Relaxed structures: Si0.25Ge0.75/Si0.90625Ge0.09375 on Si(001)

Each layer is strained to the substrate's lattice, and an alloy is one quasirandom cell.

A superlattice of the two layers (Ge41Si55), relaxed in r2SCAN:
96
Lattice="7.682 0 0 0 7.682 0 0 0 33.5078" pbc="T T T"
Ge 7.673 0.004 0.703
Ge 3.848 3.844 0.688
Ge 7.675 3.838 0.689
Ge 3.85 7.68 0.691
Ge 1.925 0.01 2.144
Ge 1.918 3.833 2.134
Ge 5.764 3.862 2.159
Ge 5.758 7.662 2.178
Ge 1.942 1.927 3.609
Ge 5.74 1.932 3.609
Ge 1.914 5.758 3.571
Si 5.767 5.752 3.581
Si 3.843 1.952 5.025
Ge 3.863 5.728 4.988
Ge 7.659 5.757 5.016
Ge 7.681 1.925 5.057
Ge 3.85 0.016 6.391
Si 3.824 3.827 6.417
Si 0.016 3.856 6.446
Si 7.673 7.667 6.425
Si 1.928 3.849 7.793
Ge 5.754 3.87 7.821
Ge 1.903 7.675 7.815
Ge 5.779 7.651 7.845
Ge 1.918 1.953 9.226
Ge 1.949 5.73 9.247
Ge 5.765 1.925 9.25
Si 5.737 5.755 9.269
Ge 0.002 1.93 10.691
Ge 3.84 1.925 10.685
Si 3.863 5.756 10.657
Ge 7.661 5.753 10.664
Ge 7.675 3.846 12.138
Ge 3.85 3.877 12.103
Ge 3.845 7.645 12.092
Ge 7.68 7.677 12.124
Ge 1.93 3.846 13.559
Ge 5.754 3.868 13.589
Ge 1.932 7.677 13.557
Ge 5.752 7.655 13.579
Ge 1.956 1.92 15.013
Ge 5.728 1.918 15.018
Ge 1.922 5.763 15.007
Si 5.759 5.764 15.004
Ge 0 1.919 16.444
Ge 3.869 5.759 16.433
Ge 7.653 5.762 16.434
Si 3.842 1.92 16.453
Si 3.848 0.02 17.82
Si 3.846 3.819 17.823
Si 7.677 3.843 17.841
Si 7.675 7.68 17.84
Si 1.927 0 19.168
Si 5.755 0.004 19.19
Si 1.925 3.84 19.178
Si 5.757 3.836 19.192
Si 1.921 1.914 20.531
Si 1.924 5.767 20.525
Si 5.757 5.762 20.544
Si 5.76 1.919 20.551
Si 0.006 1.916 21.893
Si 3.834 1.916 21.9
Si 0.009 5.765 21.887
Si 3.831 5.765 21.894
Si 0.03 3.84 23.232
Si 3.811 3.844 23.242
Si 0.006 -0.001 23.253
Si 3.835 7.678 23.263
Si 1.916 0.003 24.626
Si 1.916 3.838 24.625
Ge 5.766 3.862 24.602
Si 5.766 7.662 24.604
Si 1.919 1.92 25.995
Ge 5.761 1.894 26.018
Si 1.897 5.762 25.973
Si 5.786 5.786 25.994
Si 0.029 1.918 27.385
Si 3.81 1.917 27.386
Si 0.006 5.766 27.361
Ge 3.836 5.766 27.363
Si 0.005 3.846 28.726
Si 3.836 3.822 28.748
Si 0.01 7.679 28.733
Si 3.83 0.02 28.755
Si 1.916 0.001 30.108
Si 5.766 0.005 30.085
Si 1.915 3.841 30.1
Si 5.766 3.837 30.086
Si 5.766 1.92 31.445
Si 5.765 5.763 31.438
Si 1.915 1.922 31.463
Si 1.916 5.761 31.456
Si 3.849 1.921 32.799
Si 7.673 1.919 32.805
Si 3.846 5.762 32.793
Si 7.677 5.764 32.805
